Relaxed structures: Zn7CuO8

Biaxial strain was applied to Zn7CuO8 in the (110) plane. Positive strain is tensile. The atoms and the rest of the lattice relaxed, so that the only stress is the imposed one.

Zn7CuO8 (P4/mmm), -2% biaxial strain in the (110) plane, spin-polarized, relaxed in r2SCAN:
{"group": "Cmmm", "cell": {"a": 5.923, "b": 6.169, "c": 8.296}, "sites": [["Cu", "2a", 0, 0, 0], ["O", "4e", 0.25, 0.25, 0], ["O", "4f", 0.25, 0.25, 0.5], ["O", "4k", 0, 0, 0.2468], ["O", "4l", 0, 0.5, 0.2505], ["Zn", "2b", 0, 0.5, 0], ["Zn", "2c", 0, 0.5, 0.5], ["Zn", "2d", 0, 0, 0.5], ["Zn", "8m", 0.25, 0.25, 0.2482]]}

Zn7CuO8 (P4/mmm), -2% biaxial strain in the (110) plane, spin-polarized, relaxed in PBEsol:
{"group": "Cmmm", "cell": {"a": 5.894, "b": 6.142, "c": 8.347}, "sites": [["Cu", "2a", 0, 0, 0], ["O", "4e", 0.25, 0.25, 0], ["O", "4f", 0.25, 0.25, 0.5], ["O", "4k", 0, 0, 0.2489], ["O", "4l", 0, 0.5, 0.2502], ["Zn", "2b", 0, 0.5, 0], ["Zn", "2c", 0, 0.5, 0.5], ["Zn", "2d", 0, 0, 0.5], ["Zn", "8m", 0.25, 0.25, 0.2486]]}

Zn7CuO8 (P4/mmm), -1% biaxial strain in the (110) plane, spin-polarized, relaxed in r2SCAN:
{"group": "Cmmm", "cell": {"a": 5.984, "b": 6.104, "c": 8.381}, "sites": [["Cu", "2a", 0, 0, 0], ["O", "4e", 0.25, 0.25, 0], ["O", "4f", 0.25, 0.25, 0.5], ["O", "4k", 0, 0, 0.2469], ["O", "4l", 0, 0.5, 0.2504], ["Zn", "2b", 0, 0.5, 0], ["Zn", "2c", 0, 0.5, 0.5], ["Zn", "2d", 0, 0, 0.5], ["Zn", "8m", 0.25, 0.25, 0.2482]]}

Zn7CuO8 (P4/mmm), -1% biaxial strain in the (110) plane, spin-polarized, relaxed in PBEsol:
{"group": "Cmmm", "cell": {"a": 5.954, "b": 6.077, "c": 8.433}, "sites": [["Cu", "2a", 0, 0, 0], ["O", "4e", 0.25, 0.25, 0], ["O", "4f", 0.25, 0.25, 0.5], ["O", "4k", 0, 0, 0.2492], ["O", "4l", 0, 0.5, 0.2501], ["Zn", "2b", 0, 0.5, 0], ["Zn", "2c", 0, 0.5, 0.5], ["Zn", "2d", 0, 0, 0.5], ["Zn", "8m", 0.25, 0.25, 0.2486]]}

Zn7CuO8 (P4/mmm), +1% biaxial strain in the (110) plane, spin-polarized, relaxed in r2SCAN:
{"group": "Cmmm", "cell": {"a": 5.988, "b": 6.104, "c": 8.55}, "sites": [["Cu", "2a", 0, 0, 0], ["O", "4e", 0.25, 0.25, 0], ["O", "4f", 0.25, 0.25, 0.5], ["O", "4k", 0, 0, 0.2473], ["O", "4l", 0, 0.5, 0.2503], ["Zn", "2b", 0, 0.5, 0], ["Zn", "2c", 0, 0.5, 0.5], ["Zn", "2d", 0, 0, 0.5], ["Zn", "8m", 0.25, 0.25, 0.2481]]}

Zn7CuO8 (P4/mmm), +1% biaxial strain in the (110) plane, spin-polarized, relaxed in PBEsol:
{"group": "Cmmm", "cell": {"a": 5.957, "b": 6.075, "c": 8.603}, "sites": [["Cu", "2a", 0, 0, 0], ["O", "4e", 0.25, 0.25, 0], ["O", "4f", 0.25, 0.25, 0.5], ["O", "4k", 0, 0, 0.2498], ["O", "4l", 0, 0.5, 0.2498], ["Zn", "2b", 0, 0.5, 0], ["Zn", "2c", 0, 0.5, 0.5], ["Zn", "2d", 0, 0, 0.5], ["Zn", "8m", 0.25, 0.25, 0.2486]]}

Zn7CuO8 (P4/mmm), +2% biaxial strain in the (110) plane, spin-polarized, relaxed in r2SCAN:
{"group": "Cmmm", "cell": {"a": 5.936, "b": 6.165, "c": 8.635}, "sites": [["Cu", "2a", 0, 0, 0], ["O", "4e", 0.25, 0.25, 0], ["O", "4f", 0.25, 0.25, 0.5], ["O", "4k", 0, 0, 0.2476], ["O", "4l", 0, 0.5, 0.2501], ["Zn", "2b", 0, 0.5, 0], ["Zn", "2c", 0, 0.5, 0.5], ["Zn", "2d", 0, 0, 0.5], ["Zn", "8m", 0.25, 0.25, 0.2481]]}

Zn7CuO8 (P4/mmm), +2% biaxial strain in the (110) plane, spin-polarized, relaxed in PBEsol:
{"group": "Cmmm", "cell": {"a": 5.904, "b": 6.135, "c": 8.688}, "sites": [["Cu", "2a", 0, 0, 0], ["O", "4e", 0.25, 0.25, 0], ["O", "4f", 0.25, 0.25, 0.5], ["O", "4k", 0, 0, 0.2502], ["O", "4l", 0, 0.5, 0.2497], ["Zn", "2b", 0, 0.5, 0], ["Zn", "2c", 0, 0.5, 0.5], ["Zn", "2d", 0, 0, 0.5], ["Zn", "8m", 0.25, 0.25, 0.2487]]}

Zn7CuO8 (P4/mmm), +2% biaxial strain in the (110) plane, other dimensions held, spin-polarized, relaxed in r2SCAN:
{"group": "Cmmm", "cell": {"a": 6.044, "b": 6.165, "c": 8.635}, "sites": [["Cu", "2a", 0, 0, 0], ["O", "4e", 0.25, 0.25, 0], ["O", "4f", 0.25, 0.25, 0.5], ["O", "4k", 0, 0, 0.2471], ["O", "4l", 0, 0.5, 0.2502], ["Zn", "2b", 0, 0.5, 0], ["Zn", "2c", 0, 0.5, 0.5], ["Zn", "2d", 0, 0, 0.5], ["Zn", "8m", 0.25, 0.25, 0.2479]]}

Zn7CuO8 (P4/mmm), +2% biaxial strain in the (110) plane, other dimensions held, spin-polarized, relaxed in PBEsol:
{"group": "Cmmm", "cell": {"a": 6.015, "b": 6.135, "c": 8.688}, "sites": [["Cu", "2a", 0, 0, 0], ["O", "4e", 0.25, 0.25, 0], ["O", "4f", 0.25, 0.25, 0.5], ["O", "4k", 0, 0, 0.2498], ["O", "4l", 0, 0.5, 0.2497], ["Zn", "2b", 0, 0.5, 0], ["Zn", "2c", 0, 0.5, 0.5], ["Zn", "2d", 0, 0, 0.5], ["Zn", "8m", 0.25, 0.25, 0.2485]]}
